Relaxed surfaces of WMo (Fd-3m)

Miller indices refer to the conventional cell with roughly a = 6.3 Å. A slab's termination, or an adsorbate's site, needn't be the most stable one. Unless it was free, the lattice is the bulk crystal's, which may come from another functional.

A (110) slab with CO added as an adsorbate (CMo16OW16), relaxed in RPBE with the first 16 atoms held:
34
Lattice="4.5058 6.3722 0 -4.5058 6.3722 0 0 0 21.4988" pbc="T T F"
Mo 1.126 2.371 6.184
Mo -1.126 4.002 6.184
W -3.379 5.584 6.209
W 1.126 5.584 6.209
W -1.126 7.161 6.209
W 3.379 7.161 6.209
Mo 1.126 8.743 6.184
Mo -1.126 10.374 6.184
W -1.126 2.387 8.361
W 1.126 3.985 8.361
Mo -1.126 5.579 8.373
Mo 3.379 5.579 8.373
Mo -3.379 7.166 8.373
Mo 1.126 7.166 8.373
W -1.126 8.759 8.361
W 1.126 10.357 8.361
Mo 1.113 2.397 10.645
Mo -1.126 4.014 10.579
W -3.398 5.575 10.65
W 1.145 5.575 10.65
W -1.126 7.172 10.637
W 3.379 7.164 10.629
Mo 1.14 8.769 10.645
Mo -1.126 10.329 10.608
W 1.128 3.962 12.785
Mo -1.126 5.539 12.797
Mo -3.318 7.182 12.829
Mo 1.065 7.182 12.829
W -1.126 8.747 12.788
W 1.125 10.334 12.785
W -1.126 2.332 12.865
Mo 3.379 5.529 12.885
C 3.379 7.284 14.277
O 3.379 6.31 15.063
